Relaxed structures: P6/mmm MgB2(10-10) on P-3m1 SnSe2(0001)

6 cells of MgB2(10-10) on 5 of SnSe2(0001), with [0001] along [1-100]; the film is strained by +4.2% and −4.9% in the plane and −0.1% along its normal. The learned potential PET-MAD placed the film on the substrate, for up to three pairs of terminations. DFT then relaxed up to 6 Å on each side of the interface, with the rest of the substrate held and the rest of the film rigid, and the same atoms of each slab alone.

The interface (60 B, 30 Mg, 40 Se and 20 Sn atoms), relaxed in r2SCAN+rVV10:
150
Lattice="0 6.6416 0 -9.5863 -3.3208 0 0 0 50.4" pbc="T T F"
Se -7.662 -2.209 7.286
Se -9.579 1.112 7.286
Se -5.744 1.112 7.286
Se -1.91 1.112 7.286
Se -3.827 4.433 7.286
Sn -9.578 -3.318 8.854
Sn -7.661 0.003 8.854
Sn -3.827 0.003 8.854
Sn -5.744 3.324 8.854
Sn -1.909 3.324 8.854
Se -9.581 -1.104 10.428
Se -5.747 -1.104 10.428
Se -7.664 2.217 10.428
Se -3.83 2.217 10.428
Se -1.912 5.537 10.428
Se -7.669 -2.214 13.461
Se -5.752 1.107 13.461
Se -1.917 1.107 13.461
Se -3.834 4.428 13.461
Se 0 4.428 13.461
Sn -7.669 0 15.036
Sn -3.834 0 15.036
Sn 0 0 15.036
Sn -5.752 3.321 15.036
Sn -1.917 3.321 15.036
Se -5.752 -1.107 16.612
Se -7.669 2.214 16.612
Se -3.834 2.214 16.612
Se 0 2.214 16.612
Se -1.917 5.535 16.612
Se -7.669 -2.214 19.681
Se -5.752 1.107 19.681
Se -1.917 1.107 19.681
Se -3.834 4.428 19.681
Se 0 4.428 19.681
Sn -7.669 0 21.256
Sn -3.834 0 21.256
Sn 0 0 21.256
Sn -5.752 3.321 21.256
Sn -1.917 3.321 21.256
Se -5.752 -1.107 22.832
Se -7.669 2.214 22.832
Se -3.834 2.214 22.832
Se 0 2.214 22.832
Se -1.917 5.535 22.832
Se -7.672 -2.143 25.827
Se -3.863 4.525 25.848
Se -1.878 1.201 25.863
Se -9.563 1.179 26.016
Se -5.773 1.183 26.005
Sn -3.764 0.077 27.428
Sn -1.992 3.399 27.436
Sn -9.551 -3.183 27.475
Sn -7.665 -0.023 27.527
Sn -5.777 3.465 27.454
Se -7.55 1.873 30.633
Se -4.258 -1.472 30.719
Se -4.364 1.861 30.687
Se -1.452 1.851 30.71
Se -1.432 5.186 30.696
B -4.402 0.208 31.988
B -1.312 0.185 31.994
B -4.406 3.508 32.001
B -1.317 3.536 31.985
B -7.635 0.438 32.11
B -7.637 3.299 32.116
B -9.212 -3.141 32.857
B -9.212 0.228 32.85
B -6.075 0.2 32.867
B -6.077 3.528 32.87
B -2.856 0.203 32.956
B -2.857 3.516 32.955
Mg -7.652 -1.455 33.656
Mg -4.473 -1.458 33.77
Mg -4.457 1.862 33.775
Mg -1.228 1.863 33.754
Mg -1.255 5.182 33.772
Mg -7.645 1.864 33.925
B -9.246 -3.094 34.637
B -9.244 0.178 34.633
B -6.048 0.177 34.639
B -6.048 3.551 34.644
B -2.853 0.204 34.653
B -2.853 3.523 34.655
B -7.648 0.175 35.544
B -1.248 3.519 35.55
B -7.648 3.553 35.546
B -4.459 0.197 35.553
B -1.246 0.208 35.551
B -4.459 3.528 35.553
Mg -9.247 -1.456 36.438
Mg -6.046 -1.456 36.442
Mg -9.249 1.863 36.437
Mg -6.044 1.863 36.438
Mg -2.857 1.864 36.436
Mg -2.849 5.184 36.436
B -7.646 0.204 37.323
B -4.451 0.204 37.323
B -1.255 0.204 37.323
B -7.646 3.524 37.323
B -4.451 3.524 37.323
B -1.255 3.524 37.323
B -9.244 -3.117 38.218
B -9.244 0.203 38.218
B -6.048 0.203 38.218
B -2.853 0.203 38.218
B -6.048 3.524 38.218
B -2.853 3.524 38.218
Mg -7.647 -1.456 39.098
Mg -4.451 -1.456 39.098
Mg -7.647 1.865 39.098
Mg -4.451 1.865 39.098
Mg -1.256 1.865 39.098
Mg -1.256 5.186 39.098
B -9.245 -3.117 39.973
B -9.245 0.204 39.973
B -6.049 0.204 39.973
B -2.854 0.204 39.973
B -6.049 3.525 39.973
B -2.854 3.525 39.973
B -7.647 0.204 40.847
B -4.451 0.204 40.847
B -1.256 0.204 40.847
B -7.647 3.525 40.847
B -4.451 3.525 40.847
B -1.256 3.525 40.847
Mg -9.245 -1.456 41.705
Mg -6.049 -1.456 41.705
Mg -9.245 1.864 41.705
Mg -6.049 1.864 41.705
Mg -2.854 1.864 41.705
Mg -2.854 5.185 41.705
B -7.647 0.205 42.635
B -4.452 0.205 42.635
B -1.257 0.205 42.635
B -7.647 3.526 42.635
B -4.452 3.525 42.635
B -1.257 3.525 42.635
B -9.244 -3.118 43.429
B -9.244 0.203 43.429
B -6.049 0.203 43.429
B -2.854 0.203 43.429
B -6.049 3.524 43.429
B -2.854 3.524 43.429
Mg -7.653 -1.454 44.362
Mg -4.457 -1.454 44.362
Mg -7.653 1.867 44.362
Mg -4.457 1.867 44.362
Mg -1.262 1.867 44.362
Mg -1.262 5.188 44.362

The strained slab of P6/mmm MgB2(10-10) alone (60 B and 30 Mg atoms), relaxed in r2SCAN+rVV10:
90
Lattice="0 6.6416 0 -9.5863 -3.3208 0 0 0 25.6" pbc="T T F"
B -7.639 1.493 6.703
B -7.638 3.439 6.703
B -1.245 0.715 6.826
B -4.445 0.897 6.826
B -4.444 4.036 6.826
B -1.245 4.217 6.826
B -9.244 -2.666 7.281
B -2.845 0.806 7.291
B -9.244 0.957 7.28
B -6.032 0.958 7.281
B -6.032 3.975 7.28
B -2.845 4.127 7.29
Mg -7.638 -0.855 8.04
Mg -4.478 -0.855 8.315
Mg -1.212 2.466 8.315
Mg -4.413 2.466 8.444
Mg -1.276 5.787 8.444
Mg -7.638 2.466 8.66
B -9.235 -2.491 9.172
B -9.235 0.782 9.173
B -6.041 0.783 9.172
B -2.845 0.806 9.199
B -6.04 4.149 9.173
B -2.845 4.127 9.199
B -7.638 -2.455 10.056
B -7.638 0.746 10.056
B -4.438 0.785 10.068
B -1.251 0.826 10.068
B -4.438 4.147 10.066
B -1.251 4.106 10.066
Mg -9.232 -0.854 10.963
Mg -6.044 -0.855 10.963
Mg -2.848 -0.856 10.98
Mg -9.248 2.466 10.994
Mg -6.027 2.466 10.994
Mg -2.842 2.467 10.98
B -7.638 -2.515 11.838
B -7.638 0.806 11.838
B -4.442 0.806 11.838
B -1.247 0.806 11.838
B -4.442 4.126 11.838
B -1.247 4.127 11.838
B -9.235 -2.515 12.733
B -9.235 0.805 12.733
B -6.04 0.805 12.733
B -2.844 0.805 12.733
B -6.04 4.126 12.733
B -2.844 4.126 12.733
Mg -7.638 -0.854 13.613
Mg -4.443 -0.854 13.613
Mg -7.638 2.467 13.613
Mg -4.443 2.467 13.613
Mg -1.248 2.467 13.613
Mg -1.248 5.788 13.613
B -9.236 -2.515 14.488
B -9.236 0.806 14.488
B -6.041 0.806 14.488
B -2.846 0.806 14.488
B -6.041 4.127 14.488
B -2.846 4.127 14.488
B -7.638 -2.514 15.362
B -7.638 0.807 15.362
B -4.443 0.807 15.362
B -1.248 0.807 15.362
B -4.443 4.127 15.362
B -1.248 4.127 15.362
Mg -9.236 -0.854 16.22
Mg -6.041 -0.854 16.22
Mg -2.846 -0.854 16.22
Mg -9.236 2.467 16.22
Mg -6.041 2.467 16.22
Mg -2.846 2.467 16.22
B -7.639 -2.514 17.15
B -7.639 0.807 17.15
B -4.444 0.807 17.15
B -1.248 0.807 17.15
B -4.444 4.128 17.15
B -1.248 4.128 17.15
B -9.236 -2.516 17.944
B -9.236 0.805 17.944
B -6.041 0.805 17.944
B -2.845 0.805 17.944
B -6.041 4.126 17.944
B -2.845 4.126 17.944
Mg -7.644 -0.851 18.877
Mg -4.449 -0.851 18.877
Mg -7.644 2.469 18.877
Mg -4.449 2.469 18.877
Mg -1.253 2.469 18.877
Mg -1.253 5.79 18.877

The interface (60 B, 30 Mg, 40 Se and 20 Sn atoms), relaxed in r2SCAN+rVV10:
150
Lattice="0 6.6416 0 -9.5863 -3.3208 0 0 0 50.4" pbc="T T F"
Se -7.662 -2.209 6.965
Se -9.579 1.112 6.965
Se -5.744 1.112 6.965
Se -1.91 1.112 6.965
Se -3.827 4.433 6.965
Sn -9.578 -3.318 8.532
Sn -7.661 0.003 8.532
Sn -3.827 0.003 8.532
Sn -5.744 3.324 8.532
Sn -1.909 3.324 8.532
Se -9.581 -1.104 10.106
Se -5.747 -1.104 10.106
Se -7.664 2.217 10.106
Se -3.83 2.217 10.106
Se -1.912 5.537 10.106
Se -7.669 -2.214 13.139
Se -5.752 1.107 13.139
Se -1.917 1.107 13.139
Se -3.834 4.428 13.139
Se 0 4.428 13.139
Sn -7.669 0 14.714
Sn -3.834 0 14.714
Sn 0 0 14.714
Sn -5.752 3.321 14.714
Sn -1.917 3.321 14.714
Se -5.752 -1.107 16.29
Se -7.669 2.214 16.29
Se -3.834 2.214 16.29
Se 0 2.214 16.29
Se -1.917 5.535 16.29
Se -7.669 -2.214 19.359
Se -5.752 1.107 19.359
Se -1.917 1.107 19.359
Se -3.834 4.428 19.359
Se 0 4.428 19.359
Sn -7.669 0 20.935
Sn -3.834 0 20.935
Sn 0 0 20.935
Sn -5.752 3.321 20.935
Sn -1.917 3.321 20.935
Se -5.752 -1.107 22.51
Se -7.669 2.214 22.51
Se -3.834 2.214 22.51
Se 0 2.214 22.51
Se -1.917 5.535 22.51
Se -7.736 -2.267 25.272
Se -5.643 1.056 25.262
Se -1.891 1.004 25.72
Se -3.731 4.241 25.694
Se -0.053 4.24 25.699
Sn -7.457 -0.151 26.933
Sn -5.911 3.17 26.925
Sn -3.973 -0.085 27.08
Sn -9.403 3.233 27.092
Sn -1.892 3.081 27.291
Se -9.569 -0.646 29.204
Se -3.782 2.677 29.215
Se -1.864 5.983 30.149
Se -5.294 -0.655 30.156
Se -8.02 2.668 30.152
Mg -3.485 1.08 31.201
Mg -0.242 1.08 31.198
Mg -3.49 4.254 31.21
Mg -0.232 4.253 31.209
Mg -6.657 1.003 31.414
Mg -6.655 4.322 31.41
B -1.863 5.98 32.338
B -5.07 -0.658 32.38
B -8.242 2.653 32.38
B -8.259 -0.654 32.468
B -5.052 2.654 32.468
B -1.863 2.664 32.457
B -3.463 -0.659 33.11
B -3.457 2.661 33.055
B -0.269 2.66 33.053
B -0.262 5.983 33.109
B -6.663 -0.663 33.16
B -6.649 2.661 33.159
Mg -8.261 -2.337 34.095
Mg -8.262 1.015 34.1
Mg -5.049 0.982 34.099
Mg -1.863 0.972 34.074
Mg -5.051 4.335 34.097
Mg -1.862 4.348 34.077
B -3.462 -0.661 34.937
B -0.263 5.982 34.937
B -6.676 -0.666 34.977
B -6.636 2.663 34.976
B -3.454 2.659 34.988
B -0.272 2.657 34.988
B -8.254 -0.663 35.828
B -5.056 -0.662 35.836
B -8.256 2.66 35.836
B -5.058 2.659 35.828
B -1.863 2.658 35.811
B -1.863 5.98 35.835
Mg -6.656 0.999 36.722
Mg -3.46 0.999 36.722
Mg -0.265 0.999 36.722
Mg -6.656 4.319 36.722
Mg -3.46 4.319 36.722
Mg -0.265 4.319 36.722
B -8.253 -0.663 37.602
B -5.058 -0.663 37.602
B -8.253 2.658 37.602
B -5.058 2.658 37.602
B -1.862 2.658 37.602
B -1.862 5.979 37.602
B -6.655 -0.663 38.497
B -3.46 -0.663 38.497
B -6.655 2.658 38.497
B -3.46 2.658 38.497
B -0.264 2.658 38.497
B -0.264 5.979 38.497
Mg -8.255 -2.323 39.358
Mg -8.255 0.998 39.358
Mg -5.059 0.998 39.358
Mg -1.864 0.998 39.358
Mg -5.059 4.319 39.358
Mg -1.864 4.319 39.358
B -6.656 -0.663 40.24
B -3.461 -0.663 40.24
B -6.656 2.658 40.24
B -3.461 2.658 40.24
B -0.266 2.658 40.24
B -0.266 5.978 40.24
B -8.252 -0.663 41.121
B -5.057 -0.663 41.121
B -8.252 2.658 41.121
B -5.057 2.658 41.121
B -1.861 2.658 41.121
B -1.861 5.979 41.121
Mg -6.653 0.998 41.922
Mg -3.458 0.998 41.922
Mg -0.263 0.998 41.922
Mg -6.653 4.319 41.922
Mg -3.458 4.319 41.922
Mg -0.263 4.319 41.922
B -8.255 -0.661 43.002
B -5.06 -0.661 43.002
B -8.255 2.659 43.002
B -5.06 2.659 43.002
B -1.864 2.659 43.002
B -1.864 5.98 43.002
B -6.656 -0.661 43.491
B -3.46 -0.661 43.491
B -6.656 2.66 43.491
B -3.46 2.66 43.491
B -0.265 2.66 43.491
B -0.265 5.981 43.491

The strained slab of P6/mmm MgB2(10-10) alone (60 B and 30 Mg atoms), relaxed in r2SCAN+rVV10:
90
Lattice="0 6.6416 0 -9.5863 -3.3208 0 0 0 25.6" pbc="T T F"
Mg -6.649 0.985 6.69
Mg -3.454 0.985 6.69
Mg -0.259 0.985 6.69
Mg -6.649 4.305 6.69
Mg -3.454 4.306 6.69
Mg -0.259 4.305 6.69
B -8.247 -0.676 7.671
B -5.051 -0.676 7.67
B -8.247 2.644 7.671
B -5.052 2.644 7.67
B -1.856 2.644 7.67
B -1.856 5.965 7.67
B -6.649 -0.676 8.464
B -3.454 -0.676 8.464
B -6.649 2.645 8.464
B -3.454 2.645 8.464
B -0.259 2.645 8.464
B -0.259 5.965 8.464
Mg -8.247 -2.337 9.398
Mg -8.247 0.984 9.398
Mg -5.052 0.984 9.398
Mg -1.856 0.984 9.398
Mg -5.052 4.305 9.398
Mg -1.856 4.305 9.398
B -6.649 -0.676 10.283
B -3.454 -0.676 10.283
B -6.649 2.645 10.283
B -3.454 2.645 10.283
B -0.258 2.645 10.283
B -0.259 5.965 10.283
B -8.247 -0.676 11.158
B -5.051 -0.676 11.158
B -8.247 2.644 11.158
B -5.052 2.644 11.158
B -1.856 2.644 11.158
B -1.856 5.965 11.158
Mg -6.649 0.984 12.048
Mg -3.454 0.984 12.048
Mg -0.259 0.984 12.048
Mg -6.649 4.305 12.048
Mg -3.454 4.305 12.048
Mg -0.259 4.305 12.048
B -8.247 -0.677 12.928
B -5.051 -0.677 12.928
B -8.247 2.644 12.928
B -5.051 2.644 12.928
B -1.856 2.644 12.928
B -1.856 5.965 12.928
B -6.649 -0.677 13.822
B -3.453 -0.677 13.822
B -6.649 2.644 13.822
B -3.453 2.644 13.822
B -0.258 2.644 13.822
B -0.258 5.964 13.822
Mg -8.248 -2.337 14.684
Mg -8.248 0.983 14.684
Mg -5.053 0.983 14.684
Mg -1.857 0.983 14.684
Mg -5.053 4.304 14.684
Mg -1.857 4.304 14.684
B -6.65 -0.678 15.566
B -3.454 -0.678 15.566
B -6.65 2.643 15.566
B -3.454 2.643 15.566
B -0.259 2.643 15.566
B -0.259 5.964 15.566
B -8.246 -0.677 16.447
B -5.05 -0.677 16.447
B -8.246 2.643 16.447
B -5.05 2.643 16.447
B -1.855 2.643 16.447
B -1.855 5.964 16.447
Mg -6.647 0.984 17.248
Mg -3.451 0.984 17.248
Mg -0.256 0.984 17.248
Mg -6.647 4.304 17.248
Mg -3.451 4.304 17.248
Mg -0.256 4.304 17.248
B -8.248 -0.676 18.327
B -5.053 -0.676 18.327
B -8.248 2.645 18.327
B -5.053 2.645 18.327
B -1.858 2.645 18.327
B -1.858 5.966 18.327
B -6.649 -0.675 18.817
B -3.454 -0.675 18.817
B -6.649 2.645 18.817
B -3.454 2.645 18.817
B -0.258 2.645 18.817
B -0.258 5.966 18.817
